Relaxed crystal structures

Hf3SnN (Cmcm), relaxed in PBEsol:
{"group": "Cmcm", "cell": {"a": 3.33, "b": 11.751, "c": 8.825}, "sites": [["Hf", "4c", 0, 0.0387, 0.25], ["Hf", "8f", 0, 0.3778, 0.0426], ["Sn", "4c", 0, 0.7437, 0.25], ["N", "4a", 0, 0, 0]]}
